Relaxed structures from a DFT study of an adlayer of atomic N on Al/Ir-terminated IrAl(110)

They can include metastable forms and reference structures, such as a clean host or a free molecule. Learned potentials proposed many of the starting structures, and made any amorphous part.

A slab (Al32Ir32N10), relaxed in rev-vdW-DF2 with the first 32 atoms held:
74
Lattice="10.4141 0 0 -3.4714 9.8185 0 0 0 22.5" pbc="T T F"
Ir 0.868 1.227 6
Al 3.471 1.227 6
Ir 6.075 1.227 6
Al 8.678 1.227 6
Al 0 3.682 6
Ir 2.603 3.682 6
Al 5.207 3.682 6
Ir 7.81 3.682 6
Ir -0.868 6.136 6
Al 1.736 6.136 6
Ir 4.339 6.136 6
Al 6.943 6.136 6
Al -1.736 8.591 6
Ir 0.868 8.591 6
Al 3.471 8.591 6
Ir 6.075 8.591 6
Al 0 0 8.126
Ir 2.603 0 8.126
Al 5.207 0 8.126
Ir 7.81 0 8.126
Ir -0.868 2.455 8.126
Al 1.736 2.455 8.126
Ir 4.339 2.455 8.126
Al 6.943 2.455 8.126
Al -1.736 4.909 8.126
Ir 0.868 4.909 8.126
Al 3.471 4.909 8.126
Ir 6.075 4.909 8.126
Ir -2.603 7.364 8.126
Al 0 7.364 8.126
Ir 2.603 7.364 8.126
Al 5.207 7.364 8.126
Ir 2.609 3.665 10.138
Ir 7.805 3.699 10.138
Ir 0.862 8.609 10.139
Ir 6.08 8.574 10.138
Ir 0.885 1.219 10.24
Ir 6.058 1.236 10.239
Al 8.678 1.227 10.19
Al 0 3.683 10.249
Ir -0.884 6.145 10.24
Al 1.736 6.138 10.19
Ir 4.356 6.128 10.24
Al 3.471 8.591 10.248
Al 3.471 1.227 10.348
Al 5.207 3.682 10.286
Al 6.943 6.136 10.347
Al -1.736 8.591 10.285
Ir 9.346 2.463 12.2
Ir 1.071 4.9 12.2
Ir 2.404 7.374 12.201
Ir 4.54 9.809 12.2
Ir 4.26 2.603 12.343
Ir 6.154 4.761 12.343
Ir 7.731 7.509 12.341
Ir -0.788 9.67 12.343
Al 5.523 0.182 12.592
Al 1.419 2.272 12.592
Al -1.418 5.088 12.59
Al 4.891 7.181 12.593
N 2.639 3.592 13.032
N 7.774 3.771 13.03
N 6.112 8.501 13.03
N 0.832 8.681 13.032
N 1.515 0.741 13.629
N 5.428 1.713 13.629
N 4.986 5.651 13.63
N -1.514 6.619 13.627
Al 10.19 0.268 13.708
Al 7.168 2.183 13.707
Al 3.247 5.178 13.709
Al 0.225 7.093 13.706
N 8.679 1.226 13.985
N 1.736 6.137 13.986

A slab (Al32Ir32N10), relaxed in rev-vdW-DF2 with the first 32 atoms held:
74
Lattice="10.4141 0 0 -3.4714 9.8185 0 0 0 22.5" pbc="T T F"
Ir 0.868 1.227 6
Al 3.471 1.227 6
Ir 6.075 1.227 6
Al 8.678 1.227 6
Al 0 3.682 6
Ir 2.603 3.682 6
Al 5.207 3.682 6
Ir 7.81 3.682 6
Ir -0.868 6.136 6
Al 1.736 6.136 6
Ir 4.339 6.136 6
Al 6.943 6.136 6
Al -1.736 8.591 6
Ir 0.868 8.591 6
Al 3.471 8.591 6
Ir 6.075 8.591 6
Al 0 0 8.126
Ir 2.603 0 8.126
Al 5.207 0 8.126
Ir 7.81 0 8.126
Ir -0.868 2.455 8.126
Al 1.736 2.455 8.126
Ir 4.339 2.455 8.126
Al 6.943 2.455 8.126
Al -1.736 4.909 8.126
Ir 0.868 4.909 8.126
Al 3.471 4.909 8.126
Ir 6.075 4.909 8.126
Ir -2.603 7.364 8.126
Al 0 7.364 8.126
Ir 2.603 7.364 8.126
Al 5.207 7.364 8.126
Ir 6.077 1.244 10.12
Ir -0.883 6.129 10.12
Ir 0.915 1.194 10.179
Al 8.668 1.226 10.219
Al -0.002 3.692 10.219
Al 1.781 6.141 10.187
Ir 4.412 6.085 10.233
Al 3.482 8.547 10.187
Ir 0.862 8.595 10.196
Al 3.494 1.18 10.345
Al 5.188 3.615 10.266
Ir 2.606 3.664 10.253
Ir 7.794 3.694 10.264
Al 6.999 6.177 10.266
Al -1.683 8.585 10.345
Ir 6.092 8.595 10.253
Ir 7.502 0.026 12.167
Ir -0.786 2.396 12.182
Ir 6.131 4.869 12.236
Ir 0.741 5.192 12.167
Ir 4.456 2.37 12.318
Ir -2.485 7.281 12.318
Ir 2.282 7.591 12.295
Ir 2.527 0.054 12.411
N 4.513 6.014 12.457
Al 1.736 2.833 12.612
Al 6.586 9.692 12.612
Al 7.227 2.504 12.82
Al 8.727 4.625 12.819
N 0.898 1.206 12.927
N 5.936 1.273 13.117
N -0.957 6.252 13.117
Al 3.108 5.085 13.204
Al 4.92 7.648 13.204
N 3.266 3.306 13.526
N 6.65 8.091 13.526
N 7.171 4.134 13.683
N 1.772 6.185 13.831
Al 0.285 7.344 13.81
N 3.437 8.54 13.831
Al 1.849 9.556 13.81
N 0.09 9.141 14.002

A slab (Al32Ir32N12), relaxed in rev-vdW-DF2 with the first 32 atoms held:
76
Lattice="10.4141 0 0 -3.4714 9.8185 0 0 0 22.5" pbc="T T F"
Ir 0.868 1.227 6
Al 3.471 1.227 6
Ir 6.075 1.227 6
Al 8.678 1.227 6
Al 0 3.682 6
Ir 2.603 3.682 6
Al 5.207 3.682 6
Ir 7.81 3.682 6
Ir -0.868 6.136 6
Al 1.736 6.136 6
Ir 4.339 6.136 6
Al 6.943 6.136 6
Al -1.736 8.591 6
Ir 0.868 8.591 6
Al 3.471 8.591 6
Ir 6.075 8.591 6
Al 0 0 8.126
Ir 2.603 0 8.126
Al 5.207 0 8.126
Ir 7.81 0 8.126
Ir -0.868 2.455 8.126
Al 1.736 2.455 8.126
Ir 4.339 2.455 8.126
Al 6.943 2.455 8.126
Al -1.736 4.909 8.126
Ir 0.868 4.909 8.126
Al 3.471 4.909 8.126
Ir 6.075 4.909 8.126
Ir -2.603 7.364 8.126
Al 0 7.364 8.126
Ir 2.603 7.364 8.126
Al 5.207 7.364 8.126
Ir 7.798 3.692 10.119
Ir 0.855 8.601 10.119
Ir 6.045 1.248 10.151
Al 8.704 1.191 10.189
Al 0.042 3.669 10.189
Al 1.762 6.101 10.189
Ir -0.897 6.157 10.152
Al 3.514 8.579 10.189
Ir 0.864 1.231 10.322
Al 3.488 1.159 10.308
Ir 2.723 3.598 10.296
Al 5.277 3.689 10.308
Ir 4.334 6.14 10.322
Al 6.96 6.069 10.308
Ir 6.193 8.508 10.295
Al -1.666 8.598 10.308
Ir 7.376 0.307 12.219
Ir 9.173 2.717 12.199
Ir 0.435 5.215 12.217
Ir 2.231 7.628 12.199
Ir 6.176 4.837 12.33
Ir -0.766 9.746 12.33
Ir 4.526 2.323 12.367
Ir -2.42 7.234 12.367
N 2.909 3.465 12.476
N 6.377 8.376 12.476
Al 10.13 0.326 12.913
Al 1.333 2.611 12.907
Al 3.189 5.234 12.911
Al 4.804 7.521 12.91
N 7.616 3.819 13.271
N 0.673 8.729 13.271
N 1.4 0.85 13.41
N 4.871 5.76 13.41
N 8.641 1.205 13.636
N 0.009 3.722 13.635
N 1.7 6.114 13.634
N 3.479 8.633 13.635
Al 7.041 2.212 13.83
Al -1.473 4.896 13.828
Al 0.1 7.12 13.828
Al 1.998 9.807 13.83
N -1.634 6.678 14.147
N 5.308 1.769 14.151

A slab (Al32Ir32N12), relaxed in rev-vdW-DF2 with the first 32 atoms held:
76
Lattice="10.4141 0 0 -3.4714 9.8185 0 0 0 22.5" pbc="T T F"
Ir 0.868 1.227 6
Al 3.471 1.227 6
Ir 6.075 1.227 6
Al 8.678 1.227 6
Al 0 3.682 6
Ir 2.603 3.682 6
Al 5.207 3.682 6
Ir 7.81 3.682 6
Ir -0.868 6.136 6
Al 1.736 6.136 6
Ir 4.339 6.136 6
Al 6.943 6.136 6
Al -1.736 8.591 6
Ir 0.868 8.591 6
Al 3.471 8.591 6
Ir 6.075 8.591 6
Al 0 0 8.126
Ir 2.603 0 8.126
Al 5.207 0 8.126
Ir 7.81 0 8.126
Ir -0.868 2.455 8.126
Al 1.736 2.455 8.126
Ir 4.339 2.455 8.126
Al 6.943 2.455 8.126
Al -1.736 4.909 8.126
Ir 0.868 4.909 8.126
Al 3.471 4.909 8.126
Ir 6.075 4.909 8.126
Ir -2.603 7.364 8.126
Al 0 7.364 8.126
Ir 2.603 7.364 8.126
Al 5.207 7.364 8.126
Ir 7.797 3.692 10.119
Ir 0.854 8.601 10.119
Ir 6.044 1.249 10.151
Al 8.704 1.193 10.189
Al 0.041 3.669 10.189
Al 1.761 6.102 10.188
Ir -0.898 6.158 10.152
Al 3.512 8.58 10.188
Ir 0.863 1.231 10.322
Al 3.487 1.16 10.308
Ir 2.722 3.598 10.296
Al 5.276 3.69 10.308
Ir 4.334 6.14 10.323
Al 6.959 6.07 10.308
Ir 6.192 8.508 10.294
Al -1.667 8.598 10.308
Ir 7.376 0.308 12.218
Ir 9.173 2.717 12.2
Ir 0.434 5.215 12.217
Ir 2.232 7.628 12.199
Ir 6.176 4.838 12.328
Ir -0.767 9.747 12.329
Ir 4.526 2.322 12.367
Ir -2.419 7.234 12.367
N 2.909 3.465 12.476
N 6.379 8.377 12.476
Al 10.131 0.327 12.911
Al 1.334 2.611 12.908
Al 3.189 5.235 12.906
Al 4.804 7.522 12.908
N 7.616 3.82 13.271
N 0.673 8.729 13.271
N 1.4 0.851 13.411
N 4.871 5.761 13.409
N 8.642 1.205 13.636
N 0.009 3.722 13.634
N 1.701 6.114 13.633
N 3.48 8.633 13.634
Al 7.042 2.212 13.829
Al -1.473 4.897 13.826
Al 0.099 7.12 13.825
Al 1.998 9.806 13.828
N 5.309 1.768 14.15
N -1.634 6.678 14.148

A slab (Al32Ir32N12), relaxed in rev-vdW-DF2 with the first 32 atoms held:
76
Lattice="10.4141 0 0 -3.4714 9.8185 0 0 0 22.5" pbc="T T F"
Ir 0.868 1.227 6
Al 3.471 1.227 6
Ir 6.075 1.227 6
Al 8.678 1.227 6
Al 0 3.682 6
Ir 2.603 3.682 6
Al 5.207 3.682 6
Ir 7.81 3.682 6
Ir -0.868 6.136 6
Al 1.736 6.136 6
Ir 4.339 6.136 6
Al 6.943 6.136 6
Al -1.736 8.591 6
Ir 0.868 8.591 6
Al 3.471 8.591 6
Ir 6.075 8.591 6
Al 0 0 8.126
Ir 2.603 0 8.126
Al 5.207 0 8.126
Ir 7.81 0 8.126
Ir -0.868 2.455 8.126
Al 1.736 2.455 8.126
Ir 4.339 2.455 8.126
Al 6.943 2.455 8.126
Al -1.736 4.909 8.126
Ir 0.868 4.909 8.126
Al 3.471 4.909 8.126
Ir 6.075 4.909 8.126
Ir -2.603 7.364 8.126
Al 0 7.364 8.126
Ir 2.603 7.364 8.126
Al 5.207 7.364 8.126
Ir 6.059 1.239 10.119
Ir -0.884 6.147 10.119
Al 8.718 1.216 10.189
Al 0.023 3.648 10.188
Ir 7.778 3.704 10.152
Al 1.775 6.126 10.189
Ir 0.835 8.614 10.151
Al 3.494 8.557 10.189
Ir 0.985 1.144 10.295
Al 3.539 1.236 10.308
Al 5.221 3.616 10.309
Ir 2.596 3.687 10.321
Ir 4.455 6.054 10.294
Al 7.009 6.145 10.308
Al -1.722 8.524 10.308
Ir 6.067 8.596 10.321
Ir 7.433 0.267 12.199
Ir 9.11 2.763 12.217
Ir 0.49 5.176 12.199
Ir 2.162 7.676 12.218
Ir 4.436 2.386 12.329
Ir -2.507 7.295 12.329
Ir 6.253 4.783 12.367
Ir -0.683 9.687 12.367
N 1.171 1.012 12.477
N 4.636 5.926 12.474
Al 10.009 0.16 12.909
Al 1.449 2.783 12.908
Al 3.063 5.071 12.91
Al 4.918 7.694 12.909
N 5.875 1.369 13.272
N -1.068 6.278 13.272
N 3.131 3.31 13.41
N 6.601 8.217 13.41
N 8.683 1.27 13.633
N -0.039 3.662 13.634
N 1.738 6.183 13.634
N 3.429 8.573 13.634
Al 7.202 2.446 13.825
Al -1.641 4.668 13.825
Al 0.256 7.355 13.83
Al 1.829 9.579 13.83
N 7.04 4.227 14.147
N 0.097 9.136 14.154

A slab (Al32Ir32N12), relaxed in rev-vdW-DF2 with the first 32 atoms held:
76
Lattice="10.4141 0 0 -3.4714 9.8185 0 0 0 22.5" pbc="T T F"
Ir 0.868 1.227 6
Al 3.471 1.227 6
Ir 6.075 1.227 6
Al 8.678 1.227 6
Al 0 3.682 6
Ir 2.603 3.682 6
Al 5.207 3.682 6
Ir 7.81 3.682 6
Ir -0.868 6.136 6
Al 1.736 6.136 6
Ir 4.339 6.136 6
Al 6.943 6.136 6
Al -1.736 8.591 6
Ir 0.868 8.591 6
Al 3.471 8.591 6
Ir 6.075 8.591 6
Al 0 0 8.126
Ir 2.603 0 8.126
Al 5.207 0 8.126
Ir 7.81 0 8.126
Ir -0.868 2.455 8.126
Al 1.736 2.455 8.126
Ir 4.339 2.455 8.126
Al 6.943 2.455 8.126
Al -1.736 4.909 8.126
Ir 0.868 4.909 8.126
Al 3.471 4.909 8.126
Ir 6.075 4.909 8.126
Ir -2.603 7.364 8.126
Al 0 7.364 8.126
Ir 2.603 7.364 8.126
Al 5.207 7.364 8.126
Ir -0.879 6.138 10.122
Al 3.486 8.65 10.139
Ir 1 1.142 10.246
Al 3.559 1.247 10.235
Al 8.712 1.227 10.199
Ir 6.074 1.27 10.154
Al -0.028 3.555 10.175
Ir 7.749 3.7 10.201
Ir 4.329 6.136 10.153
Al 6.949 6.147 10.231
Ir 2.577 3.688 10.282
Al -1.723 8.491 10.332
Ir 0.904 8.56 10.271
Ir 6.091 8.625 10.302
Al 5.206 3.733 10.378
Al 1.755 6.144 10.356
Ir 0.349 4.856 12.132
Ir 3.111 7.498 12.219
Ir 7.506 0.247 12.27
Ir 4.38 2.354 12.321
Ir 9.039 2.664 12.315
Ir 5.995 5.207 12.279
Ir -0.668 9.779 12.268
N 1.141 1.024 12.391
Ir 7.861 7.201 12.355
Al 6.671 9.707 12.68
Al 0.408 7.376 12.913
Al 3.137 4.928 12.95
Al 1.328 2.704 13.131
N -1.017 6.223 13.126
N 5.945 1.409 13.219
Al 6.779 3.034 13.155
N 1.754 6.128 13.169
N 4.485 6.134 13.253
N 8.888 1.084 13.443
N 3.053 3.186 13.461
N 6.772 8.171 13.657
N 0.322 9.006 13.741
N -0.157 3.561 13.827
Al 8.751 4.701 13.942
Al 2.006 9.614 13.904
Al 5.08 7.66 14.025
N 3.578 8.716 13.971
N 6.963 4.545 14.144

A slab (Al32Ir32N14), relaxed in rev-vdW-DF2 with the first 32 atoms held:
78
Lattice="10.4141 0 0 -3.4714 9.8185 0 0 0 22.5" pbc="T T F"
Ir 0.868 1.227 6
Al 3.471 1.227 6
Ir 6.075 1.227 6
Al 8.678 1.227 6
Al 0 3.682 6
Ir 2.603 3.682 6
Al 5.207 3.682 6
Ir 7.81 3.682 6
Ir -0.868 6.136 6
Al 1.736 6.136 6
Ir 4.339 6.136 6
Al 6.943 6.136 6
Al -1.736 8.591 6
Ir 0.868 8.591 6
Al 3.471 8.591 6
Ir 6.075 8.591 6
Al 0 0 8.126
Ir 2.603 0 8.126
Al 5.207 0 8.126
Ir 7.81 0 8.126
Ir -0.868 2.455 8.126
Al 1.736 2.455 8.126
Ir 4.339 2.455 8.126
Al 6.943 2.455 8.126
Al -1.736 4.909 8.126
Ir 0.868 4.909 8.126
Al 3.471 4.909 8.126
Ir 6.075 4.909 8.126
Ir -2.603 7.364 8.126
Al 0 7.364 8.126
Ir 2.603 7.364 8.126
Al 5.207 7.364 8.126
Al 5.202 3.748 10.114
Al 1.758 6.072 10.114
Al 6.948 6.157 10.149
Al 3.381 1.172 10.209
Ir 6.023 1.234 10.222
Ir 0.851 1.251 10.209
Ir 2.626 3.633 10.155
Ir 7.845 3.625 10.244
Ir 4.316 6.145 10.229
Ir 0.92 8.542 10.152
Ir 6.183 8.63 10.221
Al -0.016 3.668 10.254
Al 8.659 1.191 10.444
Ir -0.863 6.197 10.352
Al 3.546 8.635 10.434
Al -1.636 8.758 10.813
Ir 4.332 2.649 12.103
Ir 5.94 4.877 12.186
N 0.328 6.299 12.158
N 5.611 1.093 12.286
N 7.596 3.621 12.326
Ir 1.249 4.536 12.315
Ir 2.254 7.005 12.277
Ir 7.57 7.122 12.268
N 3.732 8.49 12.307
Ir 3.841 0.048 12.503
Ir -0.069 1.986 12.723
Ir 8.83 0.05 12.782
N -1.414 8.756 12.856
Al 4.894 7.085 12.951
Al 8.661 4.893 13.088
N 2.747 3.521 13.204
N -0.27 3.757 13.219
Al 6.777 2.297 13.343
Al 2.319 1.747 13.393
N 6.288 8.188 13.529
Al -0.389 7.362 13.57
Al 2.759 9.411 13.589
N 1.215 8.375 13.673
N 5.418 3.558 13.752
Al 3.961 4.732 13.852
N 3.489 6.461 13.996
Al -2.779 9.324 13.952
N 7.547 0.807 14.109
N -1.831 6.359 14.106
N 0.871 1.247 14.381

A slab (Al32Ir32N14), relaxed in rev-vdW-DF2 with the first 32 atoms held:
78
Lattice="10.4141 0 0 -3.4714 9.8185 0 0 0 22.5" pbc="T T F"
Ir 0.868 1.227 6
Al 3.471 1.227 6
Ir 6.075 1.227 6
Al 8.678 1.227 6
Al 0 3.682 6
Ir 2.603 3.682 6
Al 5.207 3.682 6
Ir 7.81 3.682 6
Ir -0.868 6.136 6
Al 1.736 6.136 6
Ir 4.339 6.136 6
Al 6.943 6.136 6
Al -1.736 8.591 6
Ir 0.868 8.591 6
Al 3.471 8.591 6
Ir 6.075 8.591 6
Al 0 0 8.126
Ir 2.603 0 8.126
Al 5.207 0 8.126
Ir 7.81 0 8.126
Ir -0.868 2.455 8.126
Al 1.736 2.455 8.126
Ir 4.339 2.455 8.126
Al 6.943 2.455 8.126
Al -1.736 4.909 8.126
Ir 0.868 4.909 8.126
Al 3.471 4.909 8.126
Ir 6.075 4.909 8.126
Ir -2.603 7.364 8.126
Al 0 7.364 8.126
Ir 2.603 7.364 8.126
Al 5.207 7.364 8.126
Al 5.228 3.741 10.12
Al 1.746 6.068 10.129
Ir 0.882 1.23 10.195
Al 3.401 1.176 10.175
Ir 6.029 1.221 10.225
Ir 2.625 3.65 10.158
Ir 4.314 6.139 10.231
Al 6.952 6.124 10.151
Ir 0.934 8.541 10.155
Ir 6.166 8.614 10.205
Ir 7.922 3.572 10.297
Al 0.023 3.697 10.26
Ir -0.888 6.243 10.318
Al 8.652 1.143 10.384
Al 3.543 8.614 10.456
Al -1.649 8.736 10.764
Ir 4.333 2.643 12.101
N 0.272 6.26 12.125
Ir 5.887 4.899 12.217
N 5.583 1.067 12.291
Ir 2.217 6.97 12.3
Ir 7.51 7.149 12.259
N 3.689 8.458 12.334
N 7.545 3.634 12.357
Ir 1.193 4.505 12.413
Ir 3.788 0.049 12.458
Ir -0.338 2.122 12.494
Ir 8.741 0.061 12.738
N -1.458 8.765 12.814
Al 2.1 1.818 12.878
Al 4.862 7.093 13.021
N 2.768 3.551 13.12
Al 8.558 4.929 13.156
N -0.345 3.863 13.311
Al 6.742 2.286 13.363
Al -0.439 7.365 13.532
N 6.248 8.25 13.524
N 1.157 8.377 13.634
Al 2.706 9.41 13.587
N 5.391 3.553 13.761
Al -2.827 9.439 13.84
Al 3.933 4.718 13.901
N 3.451 6.446 14.041
N 7.495 0.792 14.132
N 0.79 1.395 14.072
N -1.897 6.424 14.123

A slab (Al32Ir32N14), relaxed in rev-vdW-DF2 with the first 32 atoms held:
78
Lattice="10.4141 0 0 -3.4714 9.8185 0 0 0 22.5" pbc="T T F"
Ir 0.868 1.227 6
Al 3.471 1.227 6
Ir 6.075 1.227 6
Al 8.678 1.227 6
Al 0 3.682 6
Ir 2.603 3.682 6
Al 5.207 3.682 6
Ir 7.81 3.682 6
Ir -0.868 6.136 6
Al 1.736 6.136 6
Ir 4.339 6.136 6
Al 6.943 6.136 6
Al -1.736 8.591 6
Ir 0.868 8.591 6
Al 3.471 8.591 6
Ir 6.075 8.591 6
Al 0 0 8.126
Ir 2.603 0 8.126
Al 5.207 0 8.126
Ir 7.81 0 8.126
Ir -0.868 2.455 8.126
Al 1.736 2.455 8.126
Ir 4.339 2.455 8.126
Al 6.943 2.455 8.126
Al -1.736 4.909 8.126
Ir 0.868 4.909 8.126
Al 3.471 4.909 8.126
Ir 6.075 4.909 8.126
Ir -2.603 7.364 8.126
Al 0 7.364 8.126
Ir 2.603 7.364 8.126
Al 5.207 7.364 8.126
Al 5.2 3.749 10.114
Al 1.762 6.075 10.113
Ir 0.851 1.248 10.209
Al 3.38 1.173 10.205
Ir 6.019 1.235 10.222
Ir 2.623 3.635 10.152
Ir 7.843 3.624 10.247
Al -0.019 3.663 10.248
Ir 4.316 6.148 10.23
Al 6.951 6.157 10.152
Ir 0.917 8.542 10.152
Ir 6.18 8.63 10.22
Al 8.656 1.191 10.442
Ir -0.857 6.19 10.365
Al 3.543 8.637 10.436
Al -1.638 8.754 10.814
Ir 4.321 2.654 12.103
Ir 5.926 4.885 12.189
N 0.323 6.314 12.176
N 5.598 1.096 12.286
N 7.582 3.628 12.327
Ir 1.227 4.544 12.299
Ir 2.242 7.013 12.279
Ir 7.562 7.128 12.273
N 3.723 8.495 12.309
Ir 3.825 0.054 12.501
Ir -0.089 1.999 12.715
Ir 8.818 0.057 12.778
N -1.426 8.76 12.863
Al 4.882 7.091 12.959
Al 8.644 4.9 13.095
N 2.727 3.535 13.192
N -0.285 3.769 13.223
Al 6.763 2.304 13.344
Al 2.299 1.76 13.377
N 6.278 8.195 13.529
Al -0.401 7.372 13.586
Al 2.749 9.423 13.587
N 1.203 8.389 13.675
N 5.401 3.563 13.752
Al 3.944 4.738 13.848
Al -2.794 9.338 13.948
N 3.473 6.467 13.998
N 7.537 0.816 14.109
N -1.843 6.365 14.115
N 0.856 1.262 14.373

A slab (Al32Ir32N14), relaxed in rev-vdW-DF2 with the first 32 atoms held:
78
Lattice="10.4141 0 0 -3.4714 9.8185 0 0 0 22.5" pbc="T T F"
Ir 0.868 1.227 6
Al 3.471 1.227 6
Ir 6.075 1.227 6
Al 8.678 1.227 6
Al 0 3.682 6
Ir 2.603 3.682 6
Al 5.207 3.682 6
Ir 7.81 3.682 6
Ir -0.868 6.136 6
Al 1.736 6.136 6
Ir 4.339 6.136 6
Al 6.943 6.136 6
Al -1.736 8.591 6
Ir 0.868 8.591 6
Al 3.471 8.591 6
Ir 6.075 8.591 6
Al 0 0 8.126
Ir 2.603 0 8.126
Al 5.207 0 8.126
Ir 7.81 0 8.126
Ir -0.868 2.455 8.126
Al 1.736 2.455 8.126
Ir 4.339 2.455 8.126
Al 6.943 2.455 8.126
Al -1.736 4.909 8.126
Ir 0.868 4.909 8.126
Al 3.471 4.909 8.126
Ir 6.075 4.909 8.126
Ir -2.603 7.364 8.126
Al 0 7.364 8.126
Ir 2.603 7.364 8.126
Al 5.207 7.364 8.126
Ir 0.858 8.578 10.114
Ir 6.098 1.267 10.239
Al 8.74 1.276 10.228
Ir 2.632 3.641 10.178
Al 5.207 3.716 10.165
Ir 4.351 6.134 10.173
Ir -0.837 6.233 10.21
Al 3.408 8.51 10.221
Ir 6.026 8.637 10.217
Ir 0.906 1.199 10.266
Al 3.452 1.159 10.263
Al 0.048 3.668 10.262
Ir 7.911 3.686 10.283
Al 6.991 6.225 10.308
Al -1.859 8.544 10.252
Al 1.801 6.123 10.604
N 0.038 5.96 12.089
N 3.317 8.372 12.123
Ir 4.412 2.539 12.184
Ir 5.783 5.002 12.215
Ir -0.805 9.455 12.2
Ir 8.012 0.088 12.271
N 7.613 3.968 12.325
Al 1.689 9.308 12.432
N 5.983 1.176 12.457
Ir -0.572 2.201 12.52
Ir 1.202 4.274 12.495
Ir 7.232 7.565 12.562
Al 1.935 1.773 12.91
Al -1.569 5.217 12.931
Al 4.428 7.067 12.876
N 2.855 3.376 13.207
Ir 1.54 6.69 13.273
Al 6.98 2.529 13.358
N 5.606 8.459 13.408
N -0.342 3.924 13.497
N 0.522 8.403 13.636
N -2.273 9.112 13.653
N 8.424 1.369 13.807
N 5.51 3.616 13.83
Al 3.952 4.603 13.99
N -2.194 6.48 14.038
Al 9.946 0.141 14.128
N 0.576 1.636 14.126
N 3.203 6.266 14.111
Al -1.082 7.863 14.339
